Relaxed structures from a DFT study of a C dangling bond (backed by three Si) near the interface of SiO2 on 4H-SiC(11-20)

They can include metastable forms and reference structures, such as a clean host or a free molecule. Learned potentials proposed many of the starting structures, and made any amorphous part.

A periodic cell (C80H3O57Si106, charge -1), relaxed in r2SCAN:
246
Lattice="10.6618 0 0 0 10.0772 0 0.455 0.5969 26.1351" pbc="T T T"
C 8.104 2.117 0.518
Si 2.805 0.158 0.619
C 2.825 2.081 0.582
C 6.419 9.522 0.611
Si 8.12 0.214 0.711
Si 4.572 5.191 0.718
C 4.552 7.081 0.656
C 10.05 7.224 0.736
Si 6.343 7.627 0.66
Si 1.02 2.636 0.767
Si 6.33 2.728 0.766
C 0.933 4.533 0.775
C 6.338 4.599 0.811
Si 9.921 5.355 0.783
C 1.086 9.516 0.752
Si 1.175 7.672 0.886
Si 9.02 2.732 2.137
Si 0.126 0.174 2.223
Si 5.449 0.153 2.161
Si 3.697 2.671 2.185
C 3.685 4.555 2.236
C 7.27 7.111 2.217
Si 3.719 7.715 2.25
Si 9.047 7.774 2.232
C 3.675 9.619 2.191
C 9.014 9.661 2.223
C 5.462 2.041 2.253
C 0.12 2.058 2.258
C 9.027 4.623 2.264
Si 1.911 5.165 2.288
Si 7.249 5.226 2.307
C 1.982 7.036 2.368
Si 2.801 0.169 3.749
C 2.794 2.062 3.737
C 8.134 2.091 3.716
C 6.357 9.619 3.72
Si 8.128 0.197 3.758
Si 1.012 2.682 3.796
Si 6.351 2.684 3.783
C 1.017 4.564 3.815
C 6.349 4.575 3.809
Si 4.577 5.202 3.783
Si 9.91 5.215 3.807
C 4.612 7.102 3.772
C 9.915 7.117 3.779
Si 1.036 7.722 3.824
Si 6.38 7.734 3.766
C 1.028 9.611 3.76
Si 0.134 0.17 5.311
Si 5.465 0.169 5.288
C 0.129 2.061 5.323
C 5.464 2.062 5.312
Si 3.684 2.685 5.296
Si 9.017 2.696 5.295
C 3.688 4.575 5.315
C 9.019 4.583 5.328
Si 1.913 5.205 5.342
Si 7.242 5.21 5.338
C 1.922 7.101 5.345
C 7.253 7.107 5.307
Si 3.7 7.726 5.312
Si 9.025 7.736 5.319
C 3.689 9.615 5.289
C 9.014 9.627 5.293
Si 2.799 0.169 6.842
Si 8.129 0.174 6.842
C 2.795 2.064 6.832
C 8.126 2.069 6.833
C 4.585 7.103 6.84
Si 6.36 7.73 6.849
C 1.021 9.618 6.847
C 6.351 9.618 6.828
Si 1.017 2.687 6.869
Si 6.349 2.688 6.86
C 1.023 4.576 6.87
C 6.354 4.578 6.864
Si 4.579 5.207 6.86
Si 9.91 5.212 6.867
C 9.914 7.109 6.85
Si 1.029 7.729 6.874
C 5.459 2.065 8.392
C 10.788 2.067 8.405
Si 3.681 2.686 8.383
Si 9.012 2.692 8.392
C 3.69 4.575 8.39
C 9.022 4.581 8.391
Si 1.914 5.208 8.412
Si 7.246 5.211 8.404
C 1.919 7.104 8.398
C 7.25 7.106 8.379
Si 3.695 7.727 8.384
Si 9.026 7.734 8.395
C 3.685 9.615 8.376
C 9.013 9.622 8.371
Si 5.462 10.247 8.385
Si 10.79 10.249 8.399
C 2.787 2.059 9.906
C 8.119 2.068 9.922
Si 6.345 2.688 9.947
C 1.028 4.577 9.945
C 6.36 4.578 9.936
Si 4.585 5.206 9.935
Si 9.915 5.213 9.934
C 4.592 7.099 9.901
C 9.921 7.107 9.921
Si 1.03 7.732 9.941
Si 6.368 7.731 9.925
C 1.013 9.623 9.932
C 6.347 9.62 9.916
Si 2.79 10.242 9.928
Si 8.127 10.248 9.926
Si 1.011 2.689 9.963
Si 3.668 2.679 11.446
C 7.28 7.108 11.446
Si 3.702 7.717 11.438
C 8.999 9.631 11.442
C 5.444 2.068 11.484
C 10.772 2.08 11.515
Si 8.999 2.688 11.476
C 3.695 4.562 11.464
C 9.033 4.578 11.457
Si 1.927 5.212 11.489
Si 7.259 5.212 11.475
C 1.929 7.105 11.462
Si 9.054 7.749 11.478
C 3.682 9.606 11.457
Si 5.449 10.251 11.469
Si 10.774 10.252 11.494
C 2.734 2.034 12.92
C 4.649 7.037 12.901
C 8.083 2.05 12.996
Si 6.338 2.687 13.047
C 6.378 4.573 13.024
Si 4.6 5.163 13.011
Si 9.949 5.238 12.98
C 9.954 7.106 13.01
Si 6.387 7.747 12.965
Si 1.061 7.755 13.019
C 1.003 9.625 13.021
C 6.306 9.631 12.993
Si 2.757 10.229 13.002
Si 1.01 2.718 13.08
C 1.081 4.617 13.054
Si 8.107 10.212 13.053
Si 3.567 2.591 14.444
Si 3.86 7.682 14.405
Si 8.96 2.722 14.458
C 9.035 4.613 14.482
Si 7.294 5.312 14.502
C 2.077 7.208 14.532
C 7.258 7.164 14.506
Si 9.008 7.783 14.545
C 3.728 9.524 14.486
C 8.968 9.564 14.464
Si 10.613 10.201 14.537
C 5.355 2.039 14.571
C 10.704 2.033 14.594
C 3.722 4.499 14.594
Si 1.988 5.331 14.601
Si 5.461 10.219 14.592
H 2.863 2.081 15.636
O 4.76 7.246 15.737
O 0.957 5.065 15.83
O 3.077 9.466 15.821
O 5.457 2.693 15.89
O 6.438 5.001 15.865
Si 10.008 5.338 15.912
O 9.695 6.941 15.855
O 0.573 9.472 15.871
O 6.153 9.464 15.874
O 0.327 2.434 16.005
O 8.424 2.392 15.989
Si 4.988 4.289 15.986
Si 6.297 7.827 15.97
Si 1.783 8.415 15.952
Si 9.674 2.83 16.943
O 9.61 4.451 17.231
O 1.673 7.607 17.347
O 4.358 4.615 17.433
O 6.922 7.476 17.441
O 9.681 2.095 18.354
Si 1.736 7.784 18.94
Si 7.162 8.126 18.908
Si 4.559 4.266 18.983
O 8.608 8.869 18.983
O 3.318 8.005 19.237
O 5.859 9.069 19.16
O 4.044 2.781 19.281
O 6.121 4.333 19.373
O 0.642 8.913 19.361
O 3.672 10.408 19.633
O 1.395 6.466 19.834
Si 9.314 2.115 19.914
O 3.731 5.277 19.911
Si 4.406 9.015 19.856
Si 9.841 9.208 19.994
Si 3.305 1.742 20.237
O 1.72 2.028 20.241
O 7.761 2.446 20.173
O 7.19 7.09 20.151
O 9.696 0.661 20.465
Si 6.878 3.698 20.654
O 10.159 3.202 20.76
Si 2.457 5.701 20.798
Si 0.988 2.987 21.315
O 7.747 4.867 21.337
O 1.725 4.417 21.436
O 9.735 8.402 21.388
O 4.605 8.65 21.422
Si 7.177 6.352 21.585
O 3.723 1.783 21.798
O 5.811 3.255 21.764
O 3.02 6.615 22.02
O 5.659 6.351 22.168
Si 4.414 7.365 22.383
Si 5.002 2.209 22.666
O 8.111 7.003 22.737
O 1.022 2.292 22.791
Si 8.993 8.352 22.812
O 5.904 0.924 22.983
O 7.998 9.581 23.129
Si 7.196 0.662 23.918
O 8.081 2.027 23.927
O 4.414 7.887 23.911
O 4.535 2.895 24.04
O 10.046 3.771 24.047
O 10.134 8.276 23.966
Si 0.863 3.129 24.163
O 2.227 4.021 24.343
O 7.596 4.562 24.432
Si 8.647 3.304 24.745
Si 3.641 3.665 25.124
Si 3.965 8.349 25.379
Si 10.304 8.978 25.404
O 6.478 10.471 25.376
O 4.32 5.095 25.53
Si 7.769 5.795 25.502
O 7.45 7.419 25.463
O 0.971 9.953 25.523
O 3.873 9.989 25.478
O 9.152 10.115 25.523
O 0.762 2.449 25.635
H 6.017 2.886 25.736
O 9.379 5.652 25.678
O 2.475 7.743 25.702
H 1.914 5.528 26.04

A periodic cell (C80H3O57Si106, net moment 1 μB), relaxed in r2SCAN:
246
Lattice="10.6618 0 0 0 10.0772 0 0.455 0.5969 26.1351" pbc="T T T"
C 8.104 2.119 0.518
Si 2.804 0.161 0.618
C 2.824 2.083 0.583
C 6.418 9.524 0.61
Si 8.119 0.217 0.709
Si 4.571 5.193 0.716
C 4.552 7.083 0.657
C 10.05 7.226 0.738
Si 6.343 7.629 0.658
Si 1.02 2.639 0.766
Si 6.33 2.729 0.764
C 0.933 4.536 0.775
C 6.337 4.601 0.811
Si 9.92 5.357 0.78
C 1.086 9.519 0.753
Si 1.174 7.674 0.885
Si 9.02 2.735 2.133
Si 0.126 0.177 2.221
Si 5.448 0.155 2.158
Si 3.697 2.674 2.182
C 3.684 4.558 2.236
C 7.269 7.113 2.218
Si 3.719 7.718 2.248
Si 9.046 7.776 2.23
C 3.674 9.622 2.192
C 9.014 9.664 2.225
C 5.462 2.043 2.254
C 0.119 2.061 2.259
C 9.027 4.626 2.264
Si 1.911 5.168 2.285
Si 7.248 5.229 2.304
C 1.982 7.038 2.369
Si 2.801 0.172 3.745
C 2.794 2.065 3.738
C 8.133 2.093 3.717
C 6.356 9.621 3.721
Si 8.127 0.2 3.755
Si 1.012 2.685 3.792
Si 6.351 2.687 3.78
C 1.016 4.567 3.816
C 6.349 4.577 3.81
Si 4.577 5.204 3.78
Si 9.91 5.218 3.803
C 4.611 7.104 3.774
C 9.914 7.12 3.781
Si 1.035 7.724 3.821
Si 6.379 7.737 3.762
C 1.027 9.614 3.762
Si 0.133 0.173 5.307
Si 5.464 0.172 5.283
C 0.128 2.064 5.324
C 5.464 2.065 5.313
Si 3.685 2.688 5.291
Si 9.017 2.698 5.29
C 3.687 4.578 5.316
C 9.018 4.585 5.329
Si 1.913 5.208 5.338
Si 7.242 5.213 5.334
C 1.921 7.104 5.347
C 7.252 7.11 5.309
Si 3.699 7.729 5.308
Si 9.024 7.739 5.315
C 3.688 9.618 5.29
C 9.013 9.63 5.296
Si 2.798 0.172 6.836
Si 8.127 0.178 6.837
C 2.796 2.067 6.834
C 8.126 2.072 6.836
C 4.584 7.105 6.843
Si 6.359 7.732 6.843
C 1.02 9.621 6.85
C 6.351 9.621 6.83
Si 1.018 2.691 6.863
Si 6.349 2.692 6.854
C 1.023 4.579 6.872
C 6.353 4.581 6.866
Si 4.578 5.21 6.855
Si 9.91 5.215 6.861
C 9.913 7.111 6.853
Si 1.029 7.732 6.87
C 5.459 2.068 8.394
C 10.788 2.07 8.407
Si 3.681 2.69 8.377
Si 9.013 2.695 8.385
C 3.689 4.579 8.393
C 9.021 4.583 8.394
Si 1.914 5.211 8.407
Si 7.245 5.213 8.398
C 1.918 7.108 8.402
C 7.249 7.109 8.382
Si 3.695 7.729 8.379
Si 9.024 7.734 8.389
C 3.684 9.618 8.378
C 9.014 9.623 8.377
Si 5.46 10.25 8.377
Si 10.791 10.253 8.392
C 2.787 2.063 9.908
C 8.119 2.071 9.925
Si 6.343 2.692 9.941
C 1.028 4.581 9.948
C 6.359 4.581 9.938
Si 4.583 5.208 9.931
Si 9.915 5.213 9.927
C 4.59 7.102 9.906
C 9.921 7.109 9.925
Si 1.031 7.734 9.937
Si 6.365 7.732 9.918
C 1.012 9.626 9.936
C 6.345 9.622 9.919
Si 2.791 10.247 9.92
Si 8.122 10.253 9.912
Si 1.013 2.694 9.955
Si 3.667 2.685 11.441
C 7.278 7.11 11.449
Si 3.703 7.717 11.437
C 9.007 9.627 11.445
C 5.444 2.071 11.486
C 10.773 2.084 11.519
Si 9.002 2.695 11.466
C 3.695 4.567 11.469
C 9.032 4.582 11.461
Si 1.928 5.214 11.486
Si 7.255 5.212 11.471
C 1.927 7.108 11.469
Si 9.049 7.74 11.466
C 3.678 9.607 11.459
Si 5.441 10.256 11.458
Si 10.783 10.262 11.483
C 2.736 2.04 12.923
C 4.647 7.042 12.911
C 8.081 2.054 12.998
Si 6.327 2.694 13.046
C 6.375 4.576 13.027
Si 4.594 5.164 13.015
Si 9.947 5.228 12.98
C 9.954 7.111 13.009
Si 1.072 7.748 13.023
Si 6.383 7.743 12.962
C 1.005 9.625 13.02
C 6.299 9.634 12.992
Si 2.772 10.238 12.998
Si 8.069 10.239 12.981
Si 1.017 2.727 13.073
C 1.08 4.624 13.061
C 9.047 9.511 14.344
Si 3.858 7.686 14.413
Si 3.566 2.598 14.45
Si 8.966 2.725 14.455
C 9.033 4.608 14.489
Si 7.282 5.299 14.509
C 2.073 7.211 14.545
C 7.256 7.159 14.512
Si 9.011 7.691 14.548
C 3.724 9.528 14.493
Si 10.701 10.227 14.535
C 5.354 2.044 14.575
C 10.716 2.041 14.602
C 3.722 4.503 14.602
Si 1.989 5.33 14.614
Si 5.456 10.227 14.593
H 2.865 2.084 15.642
O 0.957 5.056 15.841
O 4.76 7.275 15.751
O 3.049 9.489 15.814
O 6.222 9.473 15.838
O 5.464 2.695 15.892
O 6.432 5.006 15.873
Si 10.01 5.307 15.93
O 9.697 6.919 15.87
O 0.549 9.467 15.888
O 8.44 2.332 15.973
O 0.329 2.436 16.009
Si 4.983 4.287 16.005
Si 6.301 7.828 15.985
Si 1.778 8.411 15.974
Si 9.668 2.798 16.957
O 9.589 4.419 17.233
O 4.35 4.618 17.441
O 6.94 7.484 17.441
O 1.66 7.604 17.358
O 9.667 2.058 18.357
Si 7.168 8.123 18.926
Si 4.554 4.27 18.998
Si 1.736 7.786 18.959
O 8.614 8.867 18.983
O 3.318 8.017 19.224
O 5.861 9.061 19.152
O 4.013 2.795 19.285
O 6.122 4.316 19.363
O 0.64 8.915 19.365
O 3.694 10.416 19.626
O 1.4 6.464 19.842
Si 9.31 2.103 19.929
O 3.745 5.3 19.917
Si 4.409 9.016 19.86
Si 9.841 9.202 20.01
Si 3.3 1.737 20.245
O 1.71 2.001 20.246
O 7.758 2.438 20.174
O 7.194 7.081 20.157
O 9.693 0.653 20.482
O 10.163 3.202 20.745
Si 6.874 3.69 20.657
Si 2.463 5.698 20.808
Si 0.988 2.976 21.315
O 7.744 4.859 21.335
O 1.738 4.401 21.422
O 9.731 8.386 21.392
O 4.604 8.642 21.419
Si 7.176 6.343 21.596
O 3.716 1.777 21.803
O 5.798 3.25 21.756
O 3.017 6.613 22.03
O 5.657 6.346 22.17
Si 4.414 7.362 22.39
Si 4.999 2.204 22.669
O 8.11 6.994 22.745
O 1.014 2.289 22.792
Si 8.991 8.345 22.821
O 5.905 0.921 22.979
O 7.997 9.576 23.128
Si 7.196 0.66 23.918
O 8.08 2.026 23.925
O 4.418 7.89 23.913
O 4.535 2.893 24.042
O 10.044 3.773 24.046
O 10.136 8.274 23.969
Si 0.86 3.128 24.164
O 2.226 4.018 24.34
O 7.593 4.562 24.432
Si 8.646 3.304 24.742
Si 3.64 3.666 25.122
Si 3.965 8.352 25.38
Si 10.305 8.98 25.405
O 6.477 10.47 25.376
O 4.319 5.096 25.529
Si 7.769 5.797 25.5
O 7.45 7.421 25.463
O 0.971 9.955 25.525
O 3.874 9.992 25.479
O 9.152 10.116 25.523
O 0.759 2.451 25.637
H 6.015 2.884 25.737
O 9.379 5.654 25.677
O 2.476 7.744 25.703
H 1.914 5.529 26.039

A periodic cell (C80H3O57Si106, charge +1), relaxed in r2SCAN:
246
Lattice="10.6618 0 0 0 10.0772 0 0.455 0.5969 26.1351" pbc="T T T"
C 8.103 2.121 0.519
Si 2.803 0.165 0.615
C 2.824 2.086 0.583
C 6.417 9.527 0.61
Si 8.118 0.22 0.707
Si 4.57 5.196 0.713
C 4.551 7.085 0.659
C 10.049 7.229 0.739
Si 6.342 7.631 0.656
Si 1.02 2.642 0.764
Si 6.329 2.732 0.762
C 0.932 4.538 0.775
C 6.335 4.604 0.81
Si 9.92 5.36 0.777
C 1.085 9.521 0.753
Si 1.174 7.677 0.884
Si 9.02 2.738 2.129
Si 0.124 0.18 2.218
Si 5.447 0.159 2.155
Si 3.697 2.677 2.179
C 3.684 4.56 2.237
C 7.268 7.116 2.219
Si 3.718 7.721 2.246
Si 9.044 7.779 2.228
C 3.673 9.624 2.193
C 9.012 9.666 2.227
C 5.461 2.046 2.255
C 0.119 2.064 2.26
C 9.026 4.628 2.264
Si 1.911 5.171 2.282
Si 7.248 5.232 2.3
C 1.981 7.041 2.371
Si 2.8 0.175 3.742
C 2.793 2.067 3.739
C 8.133 2.096 3.719
C 6.355 9.624 3.723
Si 8.125 0.204 3.752
Si 1.012 2.688 3.789
Si 6.35 2.691 3.776
C 1.016 4.57 3.817
C 6.348 4.58 3.811
Si 4.576 5.207 3.776
Si 9.909 5.221 3.799
C 4.61 7.107 3.775
C 9.914 7.122 3.783
Si 1.034 7.727 3.819
Si 6.377 7.74 3.759
C 1.026 9.617 3.763
Si 0.133 0.176 5.302
Si 5.463 0.175 5.277
C 0.128 2.067 5.326
C 5.463 2.068 5.315
Si 3.684 2.691 5.287
Si 9.016 2.701 5.285
C 3.687 4.581 5.317
C 9.018 4.588 5.33
Si 1.913 5.21 5.333
Si 7.241 5.216 5.329
C 1.921 7.106 5.349
C 7.251 7.112 5.31
Si 3.698 7.731 5.304
Si 9.022 7.741 5.311
C 3.688 9.62 5.292
C 9.013 9.632 5.3
Si 2.798 0.175 6.831
Si 8.124 0.182 6.832
C 2.795 2.07 6.836
C 8.126 2.074 6.838
Si 6.348 2.695 6.849
Si 4.578 5.213 6.85
C 4.583 7.108 6.845
Si 6.358 7.735 6.838
C 6.35 9.623 6.832
Si 1.018 2.694 6.858
C 1.022 4.582 6.874
C 6.353 4.583 6.867
Si 9.91 5.216 6.856
C 9.913 7.113 6.855
Si 1.028 7.734 6.866
C 1.02 9.623 6.851
C 5.459 2.071 8.396
C 10.788 2.072 8.41
Si 3.681 2.693 8.372
Si 9.013 2.698 8.378
C 3.689 4.582 8.395
C 9.02 4.585 8.396
Si 1.915 5.213 8.402
Si 7.244 5.215 8.392
C 1.918 7.11 8.405
C 7.249 7.11 8.384
Si 3.695 7.732 8.375
Si 9.023 7.734 8.382
C 3.684 9.62 8.379
C 9.016 9.623 8.381
Si 5.458 10.254 8.369
Si 10.792 10.257 8.386
C 2.788 2.065 9.91
C 8.118 2.075 9.927
Si 1.016 2.696 9.948
Si 6.341 2.697 9.935
C 6.358 4.584 9.94
Si 4.582 5.211 9.927
Si 9.916 5.212 9.921
C 4.589 7.105 9.909
C 9.923 7.108 9.923
Si 1.033 7.735 9.934
Si 6.365 7.733 9.913
C 1.016 9.627 9.935
C 6.342 9.625 9.919
Si 2.794 10.251 9.913
Si 8.113 10.262 9.901
C 1.029 4.583 9.951
Si 3.668 2.69 11.437
Si 3.707 7.717 11.437
C 9.021 9.619 11.437
C 5.444 2.073 11.488
C 10.774 2.086 11.523
Si 9.003 2.697 11.461
C 3.696 4.57 11.472
C 9.032 4.585 11.464
Si 1.928 5.213 11.483
Si 7.251 5.211 11.467
C 1.928 7.109 11.472
C 7.279 7.109 11.452
Si 9.047 7.732 11.454
C 3.676 9.608 11.461
Si 5.439 10.261 11.451
Si 10.793 10.268 11.472
C 2.742 2.045 12.927
C 4.648 7.043 12.918
C 8.081 2.052 13.001
Si 6.318 2.696 13.045
C 6.377 4.575 13.029
Si 4.593 5.164 13.018
Si 9.943 5.213 12.983
C 9.96 7.119 13.002
Si 1.085 7.743 13.029
Si 6.384 7.738 12.962
C 1.011 9.622 13.012
C 6.295 9.631 12.993
Si 2.788 10.249 12.997
Si 8.05 10.25 12.957
Si 1.021 2.728 13.07
C 1.081 4.628 13.066
C 9.109 9.461 14.234
Si 3.859 7.686 14.421
Si 3.566 2.605 14.458
Si 8.961 2.719 14.46
C 9.032 4.601 14.496
Si 7.276 5.29 14.515
C 7.255 7.154 14.519
C 3.718 9.529 14.502
Si 10.733 10.229 14.54
C 5.357 2.046 14.581
C 10.718 2.045 14.611
C 3.725 4.505 14.607
Si 1.994 5.328 14.623
C 2.073 7.21 14.555
Si 9.009 7.649 14.562
Si 5.458 10.232 14.6
H 2.865 2.087 15.647
O 0.961 5.043 15.847
O 4.762 7.29 15.76
O 3.021 9.51 15.802
O 6.251 9.475 15.825
O 5.464 2.695 15.893
O 6.43 5.003 15.879
Si 10.017 5.287 15.943
O 9.708 6.905 15.872
O 0.526 9.454 15.893
O 8.447 2.303 15.973
O 0.33 2.428 16.005
Si 4.979 4.288 16.02
Si 6.305 7.827 16.002
Si 1.772 8.403 15.991
Si 9.666 2.775 16.973
O 9.586 4.397 17.234
O 4.342 4.621 17.446
O 6.957 7.482 17.442
O 1.651 7.599 17.366
O 9.674 2.029 18.361
Si 7.172 8.119 18.941
Si 4.547 4.276 19.011
Si 1.732 7.788 18.975
O 8.615 8.867 18.984
O 5.858 9.05 19.141
O 3.313 8.032 19.214
O 3.984 2.81 19.289
O 6.119 4.309 19.356
O 0.634 8.918 19.363
O 3.717 10.427 19.622
Si 9.31 2.095 19.94
O 3.751 5.324 19.917
O 1.4 6.466 19.852
Si 4.411 9.018 19.863
Si 9.838 9.197 20.022
O 7.758 2.438 20.158
O 7.196 7.076 20.163
Si 3.295 1.736 20.252
O 1.702 1.978 20.251
O 9.686 0.647 20.497
O 10.166 3.2 20.738
Si 6.872 3.686 20.653
Si 2.465 5.697 20.817
Si 0.99 2.966 21.316
O 7.741 4.853 21.333
O 1.75 4.387 21.41
O 9.727 8.373 21.395
O 4.605 8.635 21.416
Si 7.176 6.335 21.606
O 5.794 3.241 21.747
O 3.711 1.776 21.809
O 3.015 6.611 22.039
O 5.655 6.34 22.173
Si 4.414 7.359 22.395
Si 4.997 2.201 22.671
O 1.009 2.286 22.794
O 8.109 6.986 22.753
Si 8.989 8.339 22.827
O 5.903 0.918 22.98
O 7.995 9.571 23.13
Si 7.195 0.658 23.917
O 8.079 2.024 23.924
O 4.422 7.893 23.914
O 4.539 2.898 24.042
O 10.042 3.774 24.046
O 10.137 8.272 23.972
Si 0.857 3.128 24.165
O 2.224 4.017 24.34
O 7.59 4.562 24.432
Si 8.643 3.304 24.739
Si 3.639 3.669 25.119
Si 3.965 8.355 25.379
Si 10.305 8.982 25.405
O 6.476 10.472 25.377
O 4.317 5.099 25.529
Si 7.768 5.798 25.498
O 7.449 7.423 25.464
O 0.972 9.957 25.526
O 3.874 9.995 25.48
O 9.152 10.118 25.525
O 0.757 2.452 25.64
H 6.012 2.884 25.738
O 9.377 5.655 25.677
O 2.476 7.746 25.705
H 1.915 5.532 26.04

A periodic cell (C80H3O57Si106, charge +1), relaxed in r2SCAN:
246
Lattice="10.6618 0 0 0 10.0772 0 0.455 0.5969 26.1351" pbc="T T T"
C 8.101 2.121 0.519
Si 2.802 0.165 0.615
C 2.822 2.086 0.582
C 6.415 9.527 0.609
Si 8.117 0.22 0.707
Si 4.568 5.197 0.712
C 4.548 7.086 0.658
C 10.046 7.229 0.739
Si 6.34 7.631 0.656
Si 1.017 2.642 0.763
Si 6.327 2.732 0.761
C 0.929 4.538 0.775
C 6.333 4.604 0.81
Si 9.917 5.36 0.777
C 1.083 9.522 0.752
Si 1.171 7.676 0.884
Si 9.018 2.737 2.129
Si 0.122 0.18 2.22
Si 5.445 0.159 2.155
Si 3.694 2.677 2.179
C 3.681 4.56 2.237
C 7.266 7.116 2.219
Si 3.716 7.721 2.245
Si 9.043 7.779 2.229
C 3.671 9.624 2.193
C 9.011 9.666 2.226
C 5.459 2.046 2.254
C 0.117 2.063 2.26
C 9.024 4.628 2.264
Si 1.908 5.171 2.282
Si 7.245 5.231 2.3
C 1.98 7.041 2.371
Si 2.799 0.175 3.743
C 2.791 2.067 3.739
C 8.131 2.096 3.718
C 6.354 9.623 3.722
Si 8.124 0.203 3.753
Si 1.01 2.688 3.789
Si 6.348 2.69 3.776
C 1.014 4.569 3.817
C 6.346 4.58 3.81
Si 4.574 5.207 3.776
Si 9.907 5.221 3.8
C 4.608 7.107 3.775
C 9.912 7.122 3.782
Si 1.033 7.727 3.82
Si 6.376 7.74 3.76
C 1.025 9.617 3.762
Si 0.131 0.176 5.305
Si 5.461 0.174 5.28
C 0.126 2.066 5.326
C 5.461 2.067 5.314
Si 3.682 2.691 5.287
Si 9.014 2.701 5.286
C 3.685 4.581 5.317
C 9.016 4.587 5.331
Si 1.91 5.211 5.334
Si 7.24 5.216 5.329
C 1.919 7.106 5.349
C 7.25 7.112 5.31
Si 3.697 7.731 5.305
Si 9.021 7.741 5.313
C 3.686 9.62 5.292
C 9.011 9.632 5.298
Si 2.797 0.174 6.833
Si 8.125 0.18 6.835
C 2.793 2.069 6.834
C 8.124 2.073 6.838
Si 6.347 2.694 6.849
Si 4.576 5.214 6.85
C 4.583 7.108 6.845
Si 6.357 7.735 6.84
C 6.35 9.623 6.832
Si 1.016 2.694 6.858
C 1.02 4.582 6.874
C 6.351 4.583 6.867
Si 9.908 5.218 6.857
C 9.912 7.113 6.855
Si 1.027 7.734 6.867
C 1.019 9.623 6.851
C 5.456 2.069 8.395
C 10.786 2.072 8.409
Si 3.678 2.693 8.371
Si 9.012 2.698 8.379
C 3.688 4.581 8.394
C 9.019 4.585 8.396
Si 1.913 5.215 8.402
Si 7.245 5.217 8.392
C 1.918 7.11 8.404
C 7.249 7.11 8.383
Si 3.693 7.731 8.376
Si 9.024 7.736 8.386
C 3.683 9.62 8.38
C 9.013 9.624 8.379
Si 5.458 10.251 8.374
Si 10.79 10.256 8.389
C 2.784 2.065 9.907
C 8.117 2.071 9.928
Si 1.009 2.698 9.948
Si 6.344 2.696 9.928
C 1.027 4.584 9.95
C 6.358 4.582 9.939
Si 4.582 5.213 9.924
Si 9.915 5.216 9.923
C 4.59 7.105 9.908
C 9.921 7.11 9.926
Si 1.031 7.736 9.935
Si 6.366 7.733 9.915
C 1.012 9.629 9.937
C 6.346 9.623 9.921
Si 2.79 10.248 9.916
Si 8.121 10.254 9.91
Si 3.663 2.691 11.428
Si 3.703 7.719 11.435
C 9.009 9.628 11.446
C 5.438 2.069 11.484
C 10.771 2.086 11.523
Si 8.999 2.699 11.461
C 3.695 4.571 11.469
C 9.033 4.583 11.464
Si 1.926 5.219 11.482
Si 7.258 5.213 11.463
C 1.929 7.112 11.471
C 7.28 7.108 11.451
Si 9.053 7.739 11.464
C 3.679 9.61 11.462
Si 5.442 10.252 11.454
Si 10.785 10.264 11.481
C 2.74 2.043 12.921
C 4.649 7.046 12.916
C 8.072 2.048 13.009
Si 6.325 2.7 13.012
C 6.373 4.571 13.029
Si 4.596 5.17 13.008
Si 9.949 5.231 12.981
C 9.957 7.113 13.012
Si 6.39 7.735 12.964
Si 1.076 7.753 13.023
C 1.008 9.63 13.022
C 6.304 9.629 12.993
Si 2.775 10.243 12.994
Si 8.076 10.235 12.982
Si 1.011 2.735 13.071
C 1.084 4.629 13.062
C 9.052 9.507 14.345
Si 3.542 2.621 14.442
Si 3.872 7.682 14.424
Si 8.968 2.728 14.461
C 9.038 4.608 14.491
Si 7.292 5.293 14.509
C 2.083 7.226 14.548
C 7.259 7.151 14.518
C 3.722 9.543 14.507
Si 10.705 10.23 14.539
C 5.355 2.03 14.614
C 10.72 2.044 14.602
C 3.726 4.507 14.602
Si 1.987 5.34 14.613
Si 9.017 7.686 14.553
Si 5.491 10.205 14.598
H 2.875 2.093 15.647
O 0.964 5.065 15.842
O 4.768 7.27 15.76
O 3.056 9.508 15.807
O 6.236 9.458 15.847
O 5.494 2.686 15.863
O 6.44 4.977 15.871
Si 10.015 5.308 15.939
O 9.703 6.92 15.872
O 0.558 9.478 15.892
O 8.446 2.329 15.976
O 0.332 2.444 16.001
Si 4.975 4.306 16.008
Si 6.315 7.811 16.003
Si 1.781 8.42 15.988
Si 9.674 2.793 16.967
O 9.594 4.416 17.234
O 4.343 4.59 17.441
O 6.954 7.46 17.448
O 1.67 7.607 17.36
O 9.677 2.047 18.357
Si 7.174 8.108 18.939
Si 4.551 4.263 19.013
Si 1.738 7.785 18.969
O 8.618 8.854 18.982
O 5.863 9.043 19.14
O 3.318 8.024 19.221
O 3.987 2.799 19.293
O 6.123 4.301 19.353
O 0.638 8.911 19.362
O 3.72 10.419 19.624
O 1.404 6.459 19.842
Si 9.313 2.095 19.933
O 3.754 5.317 19.908
Si 4.418 9.011 19.863
Si 9.84 9.193 20.016
O 7.76 2.433 20.162
O 7.194 7.069 20.167
Si 3.295 1.726 20.255
O 1.703 1.97 20.252
O 9.688 0.644 20.483
O 10.167 3.196 20.742
Si 6.874 3.681 20.653
Si 2.467 5.692 20.809
Si 0.991 2.962 21.315
O 7.741 4.847 21.337
O 1.756 4.381 21.405
O 9.729 8.376 21.395
O 4.614 8.63 21.418
Si 7.177 6.331 21.609
O 5.789 3.238 21.742
O 3.708 1.769 21.813
O 3.018 6.606 22.032
O 5.657 6.334 22.18
Si 4.416 7.354 22.394
Si 4.995 2.2 22.67
O 1.01 2.286 22.795
O 8.113 6.984 22.753
Si 8.99 8.338 22.825
O 5.903 0.918 22.98
O 7.995 9.569 23.13
Si 7.195 0.657 23.916
O 8.079 2.023 23.924
O 4.416 7.89 23.914
O 4.538 2.899 24.041
O 10.041 3.775 24.046
O 10.137 8.272 23.971
Si 0.856 3.129 24.164
O 2.222 4.019 24.34
O 7.588 4.561 24.432
Si 8.642 3.304 24.738
Si 3.638 3.67 25.118
Si 3.962 8.355 25.378
Si 10.302 8.981 25.404
O 6.476 10.472 25.377
O 4.314 5.1 25.529
Si 7.765 5.798 25.497
O 7.447 7.423 25.463
O 0.969 9.959 25.529
O 3.871 9.994 25.479
O 9.151 10.118 25.524
O 0.755 2.453 25.638
H 6.011 2.883 25.737
O 9.375 5.656 25.677
O 2.473 7.747 25.704
H 1.911 5.532 26.039
